Relaxed structures from a DFT study of the coincidence interface of Ir(111) with N-terminated WC-type TaN(0001)

They can include metastable forms and reference structures, such as a clean host or a free molecule. Learned potentials proposed many of the starting structures, and made any amorphous part.

A periodic cell (Ir93N52Ta39), relaxed in r2SCAN with the first 42 atoms held:
184
Lattice="10.8748 0 0 -5.4374 9.4178 0 -0.4424 0.3898 22.8331" pbc="T T T"
Ir 5.68 0.073 0.825
Ir 0.016 0.134 0.93
Ir 2.67 0.15 0.949
Ir 4.283 2.311 0.936
Ir 7.039 2.455 0.934
Ir 2.856 4.655 0.9
Ir 5.564 4.743 0.948
Ir 0.159 4.951 0.873
Ir 4.113 7.067 0.879
Ir -1.321 7.305 0.889
Ir 8.329 0.094 0.963
Ir -1.126 2.597 0.965
Ir -2.58 4.886 0.951
Ir -4.061 7.186 0.962
Ir 1.477 7.19 1.01
Ir 1.495 2.467 1.087
Ta 7.546 0.942 20.742
Ta -0.363 1.655 20.744
Ta 2.518 2.429 20.698
Ta 5.437 3.144 20.668
Ta 8.373 3.817 20.684
Ta 0.431 4.548 20.707
Ta 3.359 5.335 20.692
Ta 6.307 6.026 20.657
Ta -1.634 6.714 20.693
Ta 1.271 7.481 20.748
Ta 4.24 8.224 20.736
Ta -3.7 8.926 20.699
Ta -0.823 9.672 20.724
N 7.041 2.669 21.823
N 5.052 4.891 21.796
N -2.933 5.482 21.797
N 6.004 7.678 21.823
N -2.02 8.349 21.835
N 1.413 1.151 21.911
N 4.171 2.059 21.861
N -0.926 3.288 21.872
N 2.119 4.188 21.87
N -0.013 6.172 21.873
N 3.01 7.044 21.858
N 0.789 9.212 21.934
N 9.274 0.473 21.969
Ir 5.601 1.658 3.115
Ir 8.314 1.707 3.134
Ir 4.221 3.994 3.123
Ir 6.936 4.039 3.11
Ir -1.226 4.089 3.141
Ir -2.61 6.415 3.122
Ir 0.106 6.414 3.134
Ir 2.838 6.351 3.125
Ir 5.537 6.364 3.121
Ir -3.999 8.734 3.146
Ir 1.499 8.75 3.136
Ir 4.201 8.731 3.141
Ir -1.246 8.752 3.101
Ir 0.118 1.695 3.176
Ir 2.861 1.652 3.168
Ir 1.487 4.05 3.158
Ir 4.218 0.888 5.336
Ir 6.928 0.894 5.342
Ir 2.854 3.233 5.34
Ir 5.571 3.24 5.34
Ir 8.276 3.259 5.343
Ir 4.2 5.587 5.343
Ir 6.912 5.603 5.341
Ir -2.588 7.965 5.346
Ir 2.85 7.953 5.335
Ir 1.485 0.902 5.376
Ir 9.632 0.904 5.365
Ir 0.119 3.269 5.362
Ir -1.244 5.619 5.359
Ir 1.493 5.595 5.364
Ir 0.139 7.967 5.366
Ir 5.548 7.951 5.357
Ir -1.243 2.476 7.58
Ir 1.478 2.476 7.585
Ir 4.208 2.464 7.579
Ir 6.922 2.466 7.58
Ir -2.603 4.825 7.581
Ir 0.12 4.833 7.582
Ir 2.836 4.816 7.584
Ir 5.561 4.806 7.574
Ir -3.947 7.177 7.557
Ir -1.229 7.183 7.567
Ir 1.487 7.17 7.576
Ir 4.206 7.162 7.563
Ir -5.31 9.535 7.558
Ir -2.582 9.534 7.564
Ir 0.14 9.524 7.585
Ir 2.844 9.514 7.575
Ir 0.076 1.697 9.777
Ir 2.841 1.704 9.789
Ir 5.579 1.672 9.81
Ir 8.24 1.661 9.793
Ir 4.182 4.002 9.805
Ir 6.896 4.028 9.798
Ir -1.288 4.087 9.827
Ir 1.435 4.051 9.82
Ir 2.838 6.339 9.812
Ir 5.58 6.347 9.779
Ir -2.55 6.442 9.791
Ir 0.146 6.4 9.789
Ir 1.498 8.668 9.841
Ir 4.221 8.707 9.759
Ir -3.939 8.767 9.755
Ir -1.188 8.78 9.791
Ir 9.581 0.808 11.925
Ir 1.426 0.946 11.912
Ir 2.988 7.779 11.938
Ir 5.642 7.928 11.907
Ir -2.522 8.093 11.902
Ir 6.873 0.658 12.016
Ir 4.208 1.078 11.958
Ir 7.998 3.106 11.991
Ir -0.101 3.263 11.956
Ir 2.657 3.323 11.983
Ir 4.399 5.411 11.972
Ir 7.111 5.639 11.984
Ir -1.015 5.893 11.978
N 7.14 2.682 13.749
N -0.003 6.261 13.69
N 0.891 9.211 13.736
N 4.249 1.924 13.754
N -0.715 3.304 13.836
N 2.147 4.061 13.758
N 5.02 4.808 13.757
N -2.945 5.538 13.799
N 2.914 7.076 13.775
N -2.127 8.404 13.822
N 9.29 0.512 13.872
N 1.297 1.156 13.878
N 5.852 7.78 13.874
Ta 7.549 0.975 14.94
Ta 2.571 2.406 14.934
Ta 5.473 3.135 14.928
Ta 8.409 3.84 14.937
Ta 0.463 4.603 14.901
Ta 3.359 5.331 14.903
Ta 6.268 6.015 14.931
Ta -1.644 6.718 14.92
Ta 1.236 7.485 14.89
Ta -0.807 9.641 14.905
Ta -0.377 1.684 15.015
Ta 4.181 8.204 14.983
Ta -3.729 8.914 15.001
N 4.211 1.922 16.412
N 7.137 2.64 16.416
N -0.809 3.362 16.444
N 2.123 4.109 16.404
N 5.042 4.829 16.406
N -2.896 5.523 16.414
N 0.025 6.26 16.4
N 2.94 6.999 16.423
N -2.06 8.432 16.432
N 0.848 9.165 16.41
N 9.215 0.473 16.466
N 1.292 1.199 16.464
N 5.873 7.713 16.451
Ta 7.55 0.95 17.841
Ta 2.537 2.41 17.825
Ta 5.459 3.128 17.804
Ta 8.393 3.844 17.819
Ta 0.443 4.576 17.814
Ta 3.364 5.308 17.808
Ta 6.298 6.024 17.809
Ta -1.643 6.745 17.812
Ta 1.275 7.476 17.82
Ta 4.201 8.2 17.847
Ta -3.731 8.923 17.841
Ta -0.81 9.648 17.82
Ta -0.389 1.678 17.861
N 1.293 1.199 19.238
N 4.205 1.927 19.219
N 7.13 2.625 19.215
N -0.811 3.358 19.229
N 2.104 4.106 19.213
N 5.031 4.828 19.189
N -2.897 5.536 19.194
N 0.03 6.265 19.228
N 2.935 7 19.232
N 5.886 7.719 19.219
N -2.046 8.445 19.219
N 9.233 0.466 19.27
N 0.859 9.165 19.259

A periodic cell (Ir92N52Ta39), relaxed in r2SCAN with the first 42 atoms held:
183
Lattice="10.8748 0 0 -5.4374 9.4178 0 -0.4424 0.3898 22.8331" pbc="T T T"
Ir 5.68 0.073 0.825
Ir 0.016 0.134 0.93
Ir 2.67 0.15 0.949
Ir 4.283 2.311 0.936
Ir 7.039 2.455 0.934
Ir 2.856 4.655 0.9
Ir 5.564 4.743 0.948
Ir 0.159 4.951 0.873
Ir 4.113 7.067 0.879
Ir -1.321 7.305 0.889
Ir 8.329 0.094 0.963
Ir -1.126 2.597 0.965
Ir -2.58 4.886 0.951
Ir -4.061 7.186 0.962
Ir 1.477 7.19 1.01
Ir 1.495 2.467 1.087
Ta 7.546 0.942 20.742
Ta -0.363 1.655 20.744
Ta 2.518 2.429 20.698
Ta 5.437 3.144 20.668
Ta 8.373 3.817 20.684
Ta 0.431 4.548 20.707
Ta 3.359 5.335 20.692
Ta 6.307 6.026 20.657
Ta -1.634 6.714 20.693
Ta 1.271 7.481 20.748
Ta 4.24 8.224 20.736
Ta -3.7 8.926 20.699
Ta -0.823 9.672 20.724
N 7.041 2.669 21.823
N 5.052 4.891 21.796
N -2.933 5.482 21.797
N 6.004 7.678 21.823
N -2.02 8.349 21.835
N 1.413 1.151 21.911
N 4.171 2.059 21.861
N -0.926 3.288 21.872
N 2.119 4.188 21.87
N -0.013 6.172 21.873
N 3.01 7.044 21.858
N 0.789 9.212 21.934
N 9.274 0.473 21.969
Ir 5.595 1.649 3.115
Ir 8.306 1.698 3.137
Ir 4.215 3.986 3.122
Ir 6.93 4.033 3.111
Ir -1.234 4.081 3.141
Ir 2.833 6.344 3.124
Ir -2.617 6.406 3.123
Ir 0.1 6.405 3.132
Ir 5.53 6.359 3.122
Ir -4.008 8.726 3.147
Ir -1.255 8.744 3.104
Ir 1.493 8.741 3.141
Ir 4.192 8.721 3.143
Ir 2.854 1.643 3.167
Ir 0.11 1.684 3.177
Ir 1.48 4.041 3.159
Ir 4.206 0.875 5.338
Ir 6.913 0.881 5.345
Ir 2.844 3.218 5.34
Ir 5.558 3.227 5.341
Ir 8.263 3.245 5.343
Ir 4.187 5.569 5.343
Ir 6.9 5.588 5.339
Ir 1.475 0.885 5.372
Ir 9.619 0.891 5.368
Ir 0.109 3.258 5.36
Ir -1.257 5.605 5.362
Ir 1.479 5.58 5.359
Ir -2.596 7.948 5.351
Ir 2.825 7.932 5.355
Ir 5.539 7.93 5.362
Ir 0.122 7.953 5.362
Ir -5.33 9.503 7.549
Ir -1.262 2.444 7.568
Ir 1.46 2.448 7.582
Ir 4.191 2.444 7.58
Ir 6.904 2.448 7.581
Ir -2.617 4.805 7.588
Ir 0.098 4.8 7.574
Ir 2.817 4.792 7.589
Ir 5.546 4.787 7.575
Ir 1.467 7.149 7.581
Ir 4.187 7.138 7.559
Ir -3.964 7.153 7.567
Ir -1.253 7.16 7.576
Ir -2.603 9.513 7.568
Ir 0.118 9.505 7.593
Ir 2.825 9.495 7.577
Ir 0.099 6.363 9.745
Ir 5.562 1.648 9.813
Ir 8.219 1.638 9.789
Ir 0.06 1.654 9.76
Ir 2.828 1.681 9.783
Ir -1.295 4.041 9.813
Ir 1.393 4.03 9.826
Ir 4.162 3.979 9.805
Ir 6.886 4.021 9.802
Ir 2.805 6.31 9.815
Ir 5.557 6.326 9.782
Ir -2.565 6.402 9.829
Ir 1.47 8.644 9.846
Ir -3.959 8.737 9.755
Ir -1.212 8.727 9.817
Ir 4.189 8.675 9.759
Ir 9.557 0.782 11.919
Ir 1.412 0.925 11.911
Ir -0.118 3.165 11.934
Ir 2.956 7.761 11.938
Ir 5.614 7.905 11.908
Ir -2.573 8.103 11.925
Ir 6.858 0.647 12.012
Ir 4.201 1.085 11.961
Ir 8.005 3.115 11.974
Ir 2.642 3.323 11.985
Ir 4.367 5.395 11.965
Ir 7.068 5.63 11.98
N 7.157 2.701 13.74
N 5.039 4.828 13.748
N 4.265 1.937 13.754
N -0.685 3.359 13.807
N 2.169 4.08 13.76
N -2.925 5.575 13.757
N 0.05 6.299 13.821
N 2.951 7.116 13.797
N -2.113 8.405 13.808
N 0.914 9.24 13.757
N 9.289 0.536 13.874
N 1.317 1.183 13.876
N 5.864 7.768 13.871
Ta 7.565 1.01 14.94
Ta 2.593 2.424 14.933
Ta 5.487 3.154 14.926
Ta 8.431 3.873 14.907
Ta 0.482 4.648 14.89
Ta 3.383 5.348 14.907
Ta 6.296 6.025 14.922
Ta -1.595 6.736 14.891
Ta 1.256 7.497 14.899
Ta -0.797 9.657 14.913
Ta -0.367 1.705 15.002
Ta 4.221 8.23 14.993
Ta -3.718 8.945 14.994
N 4.222 1.937 16.412
N 7.15 2.659 16.412
N -0.798 3.382 16.433
N 2.139 4.126 16.406
N 5.055 4.839 16.403
N -2.879 5.54 16.4
N 2.962 7.014 16.431
N 5.89 7.73 16.449
N -2.046 8.458 16.429
N 0.86 9.184 16.418
N 9.233 0.494 16.463
N 1.301 1.215 16.459
N 0.042 6.282 16.453
Ta 7.56 0.964 17.84
Ta 2.546 2.423 17.825
Ta 5.47 3.14 17.803
Ta 8.402 3.857 17.809
Ta 0.454 4.588 17.818
Ta 3.376 5.32 17.81
Ta 6.311 6.036 17.805
Ta -1.634 6.76 17.811
Ta 1.288 7.489 17.832
Ta 4.214 8.212 17.849
Ta -3.722 8.936 17.839
Ta -0.8 9.662 17.822
Ta -0.381 1.692 17.856
N 1.298 1.207 19.237
N 4.21 1.935 19.219
N 7.137 2.635 19.213
N -0.808 3.366 19.227
N 2.111 4.113 19.214
N 5.04 4.835 19.189
N -2.891 5.542 19.191
N 0.034 6.272 19.233
N 2.945 7.008 19.236
N 5.894 7.725 19.218
N -2.041 8.453 19.219
N 9.239 0.475 19.27
N 0.866 9.174 19.261

A periodic cell (Ir92N52Ta39), relaxed in r2SCAN with the first 42 atoms held:
183
Lattice="10.8748 0 0 -5.4374 9.4178 0 -0.4424 0.3898 22.8331" pbc="T T T"
Ir 5.68 0.073 0.825
Ir 0.016 0.134 0.93
Ir 2.67 0.15 0.949
Ir 4.283 2.311 0.936
Ir 7.039 2.455 0.934
Ir 2.856 4.655 0.9
Ir 5.564 4.743 0.948
Ir 0.159 4.951 0.873
Ir 4.113 7.067 0.879
Ir -1.321 7.305 0.889
Ir 8.329 0.094 0.963
Ir -1.126 2.597 0.965
Ir -2.58 4.886 0.951
Ir -4.061 7.186 0.962
Ir 1.477 7.19 1.01
Ir 1.495 2.467 1.087
Ta 7.546 0.942 20.742
Ta -0.363 1.655 20.744
Ta 2.518 2.429 20.698
Ta 5.437 3.144 20.668
Ta 8.373 3.817 20.684
Ta 0.431 4.548 20.707
Ta 3.359 5.335 20.692
Ta 6.307 6.026 20.657
Ta -1.634 6.714 20.693
Ta 1.271 7.481 20.748
Ta 4.24 8.224 20.736
Ta -3.7 8.926 20.699
Ta -0.823 9.672 20.724
N 7.041 2.669 21.823
N 5.052 4.891 21.796
N -2.933 5.482 21.797
N 6.004 7.678 21.823
N -2.02 8.349 21.835
N 1.413 1.151 21.911
N 4.171 2.059 21.861
N -0.926 3.288 21.872
N 2.119 4.188 21.87
N -0.013 6.172 21.873
N 3.01 7.044 21.858
N 0.789 9.212 21.934
N 9.274 0.473 21.969
Ir 5.607 1.668 3.119
Ir 8.32 1.718 3.136
Ir 4.226 4.007 3.13
Ir 6.941 4.048 3.112
Ir -1.218 4.099 3.143
Ir -2.603 6.424 3.124
Ir 0.115 6.426 3.139
Ir 2.848 6.365 3.132
Ir 5.542 6.375 3.128
Ir -3.992 8.745 3.148
Ir 4.206 8.742 3.147
Ir -1.239 8.762 3.103
Ir 1.507 8.757 3.143
Ir 0.124 1.707 3.182
Ir 2.867 1.664 3.172
Ir 1.496 4.065 3.167
Ir 4.229 0.905 5.342
Ir 6.939 0.917 5.347
Ir 2.868 3.249 5.348
Ir 5.585 3.255 5.344
Ir 6.927 5.621 5.341
Ir 1.498 0.919 5.382
Ir 9.643 0.925 5.369
Ir 0.132 3.288 5.367
Ir 8.288 3.277 5.35
Ir -1.233 5.639 5.36
Ir 1.502 5.614 5.382
Ir 4.216 5.604 5.363
Ir -2.578 7.983 5.351
Ir 0.15 7.989 5.375
Ir 2.86 7.986 5.358
Ir 5.56 7.97 5.363
Ir 0.138 0.143 7.566
Ir 2.875 0.141 7.572
Ir 5.599 0.137 7.599
Ir 8.29 0.132 7.593
Ir -1.224 2.503 7.586
Ir 1.496 2.5 7.592
Ir 4.232 2.49 7.591
Ir 6.945 2.5 7.605
Ir -2.579 4.849 7.585
Ir 2.856 4.842 7.596
Ir 5.578 4.835 7.58
Ir 0.137 4.86 7.596
Ir -3.935 7.202 7.563
Ir -1.209 7.208 7.574
Ir 1.5 7.199 7.591
Ir 4.213 7.195 7.572
Ir 0.084 1.742 9.788
Ir 2.864 1.733 9.79
Ir 8.268 1.725 9.841
Ir 4.213 4.027 9.814
Ir -1.25 4.117 9.837
Ir 1.466 4.088 9.824
Ir 6.955 4.081 9.791
Ir 0.164 6.442 9.803
Ir 2.853 6.386 9.822
Ir 5.587 6.374 9.785
Ir -2.537 6.46 9.795
Ir -3.924 8.795 9.755
Ir -1.159 8.815 9.8
Ir 4.231 8.752 9.775
Ir 5.637 1.721 9.853
Ir 1.515 8.745 9.909
Ir 9.619 0.842 11.936
Ir 1.445 0.969 11.909
Ir 2.985 7.827 11.949
Ir 5.647 7.948 11.906
Ir -2.492 8.122 11.895
Ir 4.22 1.085 11.956
Ir -0.087 3.278 11.973
Ir 2.68 3.344 11.967
Ir 4.395 5.424 11.98
Ir 7.091 5.702 11.977
Ir -1.031 5.876 11.971
Ir 6.924 0.802 12.136
N 7.051 2.496 13.721
N -2.957 5.443 13.747
N -0.035 6.224 13.686
N 4.225 1.879 13.765
N -0.855 3.312 13.776
N 2.138 4.039 13.751
N 4.999 4.763 13.753
N 2.891 7.06 13.766
N -2.141 8.378 13.831
N 0.863 9.191 13.759
N 9.276 0.47 13.862
N 1.293 1.118 13.875
N 5.847 7.767 13.871
Ta 7.542 0.933 14.935
Ta 2.548 2.381 14.939
Ta 5.465 3.098 14.902
Ta 8.339 3.773 14.901
Ta 0.439 4.546 14.88
Ta 3.343 5.322 14.894
Ta 6.258 5.985 14.917
Ta -1.676 6.669 14.904
Ta 1.209 7.449 14.886
Ta -0.831 9.6 14.912
Ta -0.384 1.68 14.974
Ta 4.174 8.173 14.982
Ta -3.741 8.883 15.011
N 4.198 1.901 16.411
N 7.121 2.61 16.417
N -0.819 3.337 16.42
N 2.109 4.088 16.398
N 5.034 4.815 16.401
N -2.916 5.501 16.399
N 0.009 6.23 16.386
N 2.927 6.977 16.418
N 5.863 7.694 16.448
N -2.072 8.409 16.436
N 0.834 9.136 16.421
N 9.216 0.454 16.461
N 1.278 1.186 16.458
Ta 7.543 0.933 17.843
Ta 2.528 2.397 17.824
Ta 5.449 3.112 17.799
Ta 8.383 3.827 17.803
Ta 0.432 4.558 17.805
Ta 3.355 5.293 17.803
Ta 6.288 6.009 17.803
Ta -1.654 6.725 17.806
Ta 1.266 7.457 17.818
Ta 4.195 8.185 17.845
Ta -3.74 8.909 17.842
Ta -0.818 9.631 17.823
Ta -0.397 1.664 17.85
N 1.286 1.191 19.237
N 4.2 1.918 19.22
N 7.125 2.617 19.212
N -0.819 3.348 19.223
N 2.095 4.098 19.211
N 5.025 4.818 19.187
N -2.904 5.521 19.19
N 0.023 6.253 19.225
N 2.929 6.991 19.231
N 5.88 7.709 19.218
N -2.052 8.432 19.219
N 9.23 0.457 19.268
N 0.854 9.153 19.26

A periodic cell (Ir92N52Ta39), relaxed in r2SCAN with the first 42 atoms held:
183
Lattice="10.8748 0 0 -5.4374 9.4178 0 -0.4424 0.3898 22.8331" pbc="T T T"
Ir 5.68 0.073 0.825
Ir 0.016 0.134 0.93
Ir 2.67 0.15 0.949
Ir 4.283 2.311 0.936
Ir 7.039 2.455 0.934
Ir 2.856 4.655 0.9
Ir 5.564 4.743 0.948
Ir 0.159 4.951 0.873
Ir 4.113 7.067 0.879
Ir -1.321 7.305 0.889
Ir 8.329 0.094 0.963
Ir -1.126 2.597 0.965
Ir -2.58 4.886 0.951
Ir -4.061 7.186 0.962
Ir 1.477 7.19 1.01
Ir 1.495 2.467 1.087
Ta 7.546 0.942 20.742
Ta -0.363 1.655 20.744
Ta 2.518 2.429 20.698
Ta 5.437 3.144 20.668
Ta 8.373 3.817 20.684
Ta 0.431 4.548 20.707
Ta 3.359 5.335 20.692
Ta 6.307 6.026 20.657
Ta -1.634 6.714 20.693
Ta 1.271 7.481 20.748
Ta 4.24 8.224 20.736
Ta -3.7 8.926 20.699
Ta -0.823 9.672 20.724
N 7.041 2.669 21.823
N 5.052 4.891 21.796
N -2.933 5.482 21.797
N 6.004 7.678 21.823
N -2.02 8.349 21.835
N 1.413 1.151 21.911
N 4.171 2.059 21.861
N -0.926 3.288 21.872
N 2.119 4.188 21.87
N -0.013 6.172 21.873
N 3.01 7.044 21.858
N 0.789 9.212 21.934
N 9.274 0.473 21.969
Ir 5.615 1.661 3.12
Ir 8.329 1.71 3.138
Ir 4.236 4.001 3.133
Ir 6.949 4.044 3.116
Ir -1.209 4.09 3.145
Ir -2.594 6.415 3.127
Ir 0.124 6.415 3.141
Ir 2.859 6.356 3.137
Ir 5.558 6.366 3.132
Ir -1.231 8.753 3.106
Ir 1.518 8.751 3.145
Ir 0.133 1.697 3.182
Ir 2.876 1.655 3.174
Ir 1.504 4.053 3.167
Ir -3.983 8.734 3.152
Ir 4.218 8.735 3.151
Ir 4.247 0.891 5.343
Ir 2.885 3.237 5.346
Ir 8.306 3.258 5.35
Ir 1.514 0.904 5.38
Ir 6.955 0.902 5.352
Ir 9.658 0.911 5.379
Ir 5.603 3.24 5.352
Ir 0.149 3.273 5.376
Ir -1.21 5.621 5.364
Ir 1.526 5.605 5.369
Ir 4.232 5.589 5.371
Ir 6.952 5.6 5.365
Ir -2.559 7.967 5.354
Ir 0.167 7.972 5.378
Ir 2.876 7.967 5.358
Ir 5.575 7.963 5.38
Ir -1.191 2.491 7.605
Ir 1.523 2.482 7.59
Ir 4.257 2.47 7.595
Ir 6.971 2.478 7.615
Ir -2.548 4.824 7.593
Ir 0.174 4.832 7.595
Ir 2.878 4.821 7.601
Ir 5.608 4.812 7.589
Ir -3.912 7.173 7.564
Ir -1.194 7.18 7.58
Ir 1.519 7.178 7.601
Ir 4.237 7.172 7.582
Ir -5.274 9.543 7.574
Ir -2.543 9.538 7.572
Ir 0.18 9.532 7.597
Ir 2.878 9.536 7.608
Ir 0.137 1.707 9.806
Ir 2.879 1.708 9.798
Ir 5.647 1.681 9.846
Ir 1.525 4.049 9.815
Ir 4.251 4.001 9.827
Ir 6.993 4.033 9.843
Ir 5.626 6.346 9.794
Ir -2.507 6.426 9.796
Ir 0.189 6.394 9.807
Ir 2.883 6.359 9.829
Ir 4.262 8.732 9.782
Ir -3.896 8.759 9.758
Ir -1.137 8.779 9.793
Ir 8.313 1.711 9.858
Ir -1.143 4.069 9.896
Ir 1.546 8.706 9.89
Ir 1.478 0.925 11.898
Ir 3.017 7.805 11.948
Ir 5.663 7.939 11.907
Ir -2.472 8.074 11.898
Ir 9.643 0.835 11.952
Ir 4.231 1.041 11.96
Ir 2.724 3.305 11.963
Ir 4.406 5.43 11.98
Ir 7.105 5.644 11.981
Ir -1.07 5.836 11.99
Ir 6.924 0.735 12.076
Ir 8.576 3.32 12.131
N 4.215 1.909 13.743
N 7.12 2.598 13.718
N -0.958 3.334 13.729
N 2.057 4.052 13.681
N -0.056 6.24 13.665
N 0.858 9.197 13.743
N 1.253 1.162 13.841
N 4.984 4.795 13.757
N -3.015 5.549 13.821
N 2.876 7.061 13.766
N -2.169 8.396 13.832
N 9.236 0.484 13.854
N 5.823 7.783 13.876
Ta 0.39 4.555 14.842
Ta 7.508 0.951 14.946
Ta -0.425 1.711 14.923
Ta 2.527 2.411 14.906
Ta 5.447 3.115 14.906
Ta 8.324 3.832 14.935
Ta 3.303 5.313 14.879
Ta 6.213 6.019 14.936
Ta -1.681 6.716 14.923
Ta 1.19 7.459 14.885
Ta -0.84 9.635 14.907
Ta 4.14 8.195 14.982
Ta -3.769 8.925 14.999
N 9.188 0.468 16.449
N 1.261 1.205 16.438
N 4.184 1.92 16.401
N 7.104 2.628 16.418
N -0.84 3.355 16.408
N 2.09 4.099 16.374
N 5.013 4.82 16.401
N -2.93 5.524 16.422
N -0.006 6.251 16.384
N 2.908 6.987 16.414
N 5.842 7.712 16.448
N -2.088 8.432 16.432
N 0.817 9.156 16.414
Ta 7.53 0.945 17.842
Ta -0.411 1.675 17.836
Ta 2.514 2.408 17.811
Ta 5.435 3.124 17.799
Ta 8.371 3.84 17.817
Ta 0.42 4.571 17.792
Ta 3.34 5.301 17.797
Ta 6.274 6.022 17.81
Ta -1.665 6.741 17.81
Ta 1.254 7.468 17.816
Ta 4.18 8.197 17.843
Ta -3.755 8.925 17.836
Ta -0.832 9.645 17.82
N 1.277 1.2 19.23
N 4.189 1.926 19.217
N 7.116 2.623 19.215
N -0.822 3.354 19.219
N 2.085 4.104 19.205
N 5.014 4.824 19.187
N -2.912 5.533 19.194
N 0.016 6.257 19.223
N 2.921 6.996 19.23
N 5.872 7.719 19.218
N -2.062 8.443 19.218
N 9.225 0.466 19.265
N 0.846 9.16 19.259

A periodic cell (Ir94N52Ta39), relaxed in r2SCAN with the first 42 atoms held:
185
Lattice="10.8748 0 0 -5.4374 9.4178 0 -0.4424 0.3898 22.8331" pbc="T T T"
Ir 5.68 0.073 0.825
Ir 0.016 0.134 0.93
Ir 2.67 0.15 0.949
Ir 4.283 2.311 0.936
Ir 7.039 2.455 0.934
Ir 2.856 4.655 0.9
Ir 5.564 4.743 0.948
Ir 0.159 4.951 0.873
Ir 4.113 7.067 0.879
Ir -1.321 7.305 0.889
Ir 8.329 0.094 0.963
Ir -1.126 2.597 0.965
Ir -2.58 4.886 0.951
Ir -4.061 7.186 0.962
Ir 1.477 7.19 1.01
Ir 1.495 2.467 1.087
Ta 7.546 0.942 20.742
Ta -0.363 1.655 20.744
Ta 2.518 2.429 20.698
Ta 5.437 3.144 20.668
Ta 8.373 3.817 20.684
Ta 0.431 4.548 20.707
Ta 3.359 5.335 20.692
Ta 6.307 6.026 20.657
Ta -1.634 6.714 20.693
Ta 1.271 7.481 20.748
Ta 4.24 8.224 20.736
Ta -3.7 8.926 20.699
Ta -0.823 9.672 20.724
N 7.041 2.669 21.823
N 5.052 4.891 21.796
N -2.933 5.482 21.797
N 6.004 7.678 21.823
N -2.02 8.349 21.835
N 1.413 1.151 21.911
N 4.171 2.059 21.861
N -0.926 3.288 21.872
N 2.119 4.188 21.87
N -0.013 6.172 21.873
N 3.01 7.044 21.858
N 0.789 9.212 21.934
N 9.274 0.473 21.969
Ir 5.606 1.663 3.115
Ir 8.317 1.712 3.131
Ir 4.227 3.998 3.121
Ir 6.94 4.043 3.109
Ir -1.222 4.097 3.136
Ir -2.604 6.417 3.121
Ir 0.112 6.418 3.134
Ir 2.843 6.356 3.124
Ir 5.542 6.367 3.12
Ir -3.993 8.735 3.144
Ir 4.204 8.733 3.138
Ir -1.24 8.755 3.102
Ir 1.505 8.754 3.135
Ir 0.125 1.702 3.167
Ir 2.869 1.656 3.163
Ir 1.495 4.058 3.15
Ir 4.224 0.895 5.332
Ir 6.941 0.903 5.343
Ir 9.651 0.913 5.345
Ir 2.864 3.24 5.335
Ir 5.581 3.247 5.338
Ir 0.133 3.269 5.343
Ir 8.29 3.263 5.337
Ir 4.21 5.596 5.34
Ir 6.923 5.61 5.338
Ir 2.86 7.967 5.338
Ir 1.49 0.91 5.359
Ir -1.233 5.624 5.358
Ir 1.504 5.604 5.365
Ir -2.58 7.971 5.35
Ir 0.147 7.974 5.36
Ir 5.558 7.957 5.354
Ir -1.223 2.485 7.571
Ir 1.499 2.481 7.574
Ir 4.223 2.478 7.574
Ir 6.937 2.486 7.578
Ir -2.585 4.834 7.572
Ir 0.14 4.836 7.562
Ir 2.85 4.824 7.576
Ir 5.573 4.819 7.572
Ir -3.937 7.181 7.557
Ir -1.218 7.183 7.565
Ir 1.5 7.181 7.573
Ir 4.217 7.171 7.555
Ir -5.295 9.54 7.553
Ir -2.565 9.537 7.564
Ir 0.15 9.543 7.565
Ir 2.858 9.534 7.574
Ir 0.11 1.7 9.763
Ir 2.859 1.713 9.781
Ir 5.588 1.716 9.791
Ir 8.275 1.698 9.794
Ir 4.198 4.015 9.81
Ir 6.91 4.047 9.799
Ir -1.261 4.093 9.804
Ir 1.46 4.061 9.813
Ir 2.865 6.343 9.794
Ir -2.554 6.438 9.78
Ir 0.172 6.407 9.802
Ir 5.586 6.364 9.783
Ir 1.554 8.74 9.785
Ir 4.24 8.719 9.759
Ir -3.925 8.769 9.755
Ir -1.174 8.794 9.769
Ir 9.636 0.831 11.931
Ir 1.454 0.942 11.914
Ir -0.04 3.251 11.938
Ir 2.94 7.81 11.915
Ir 5.642 7.942 11.912
Ir 0.249 8.007 11.92
Ir -2.505 8.083 11.908
Ir 6.983 0.842 12.03
Ir 4.231 1.04 11.955
Ir 8.139 3.247 11.99
Ir 2.695 3.314 11.986
Ir 4.379 5.453 11.972
Ir 7.065 5.675 11.99
Ir -1.09 5.756 11.979
N 7.13 2.633 13.687
N -0.07 6.206 13.732
N 0.814 9.168 13.718
N 4.239 1.91 13.753
N -0.7 3.287 13.83
N 2.142 4.049 13.759
N 4.996 4.796 13.75
N -2.968 5.532 13.807
N 2.904 7.071 13.78
N 9.294 0.495 13.867
N 1.292 1.137 13.884
N 5.843 7.777 13.876
N -2.183 8.363 13.858
Ta 7.536 0.952 14.935
Ta 2.565 2.391 14.934
Ta 5.471 3.113 14.909
Ta 8.398 3.815 14.924
Ta 0.456 4.582 14.922
Ta 3.343 5.321 14.901
Ta 6.244 5.999 14.924
Ta 1.221 7.467 14.916
Ta -0.838 9.62 14.937
Ta -0.395 1.678 15.016
Ta -1.663 6.699 14.959
Ta 4.154 8.193 14.98
Ta -3.751 8.911 15.02
N 4.203 1.912 16.414
N 7.134 2.624 16.398
N -0.82 3.355 16.442
N 2.117 4.101 16.409
N 5.034 4.818 16.402
N -2.911 5.508 16.416
N 0.015 6.253 16.419
N 2.922 6.996 16.429
N 0.836 9.155 16.41
N 9.196 0.468 16.464
N 1.281 1.195 16.47
N 5.857 7.702 16.454
N -2.072 8.427 16.451
Ta 7.542 0.943 17.839
Ta 2.53 2.405 17.827
Ta 5.453 3.121 17.798
Ta 8.384 3.836 17.816
Ta 0.436 4.569 17.82
Ta 3.357 5.301 17.808
Ta 6.289 6.016 17.809
Ta -1.652 6.738 17.824
Ta 1.267 7.47 17.83
Ta 4.191 8.194 17.847
Ta -3.743 8.918 17.848
Ta -0.818 9.643 17.829
Ta -0.399 1.672 17.862
N 1.288 1.197 19.24
N 4.201 1.926 19.22
N 7.125 2.622 19.213
N -0.817 3.354 19.23
N 2.1 4.102 19.214
N 5.027 4.822 19.188
N -2.905 5.528 19.196
N 0.025 6.26 19.233
N 2.932 6.996 19.234
N 5.879 7.714 19.22
N -2.053 8.442 19.224
N 9.228 0.462 19.27
N 0.855 9.162 19.263
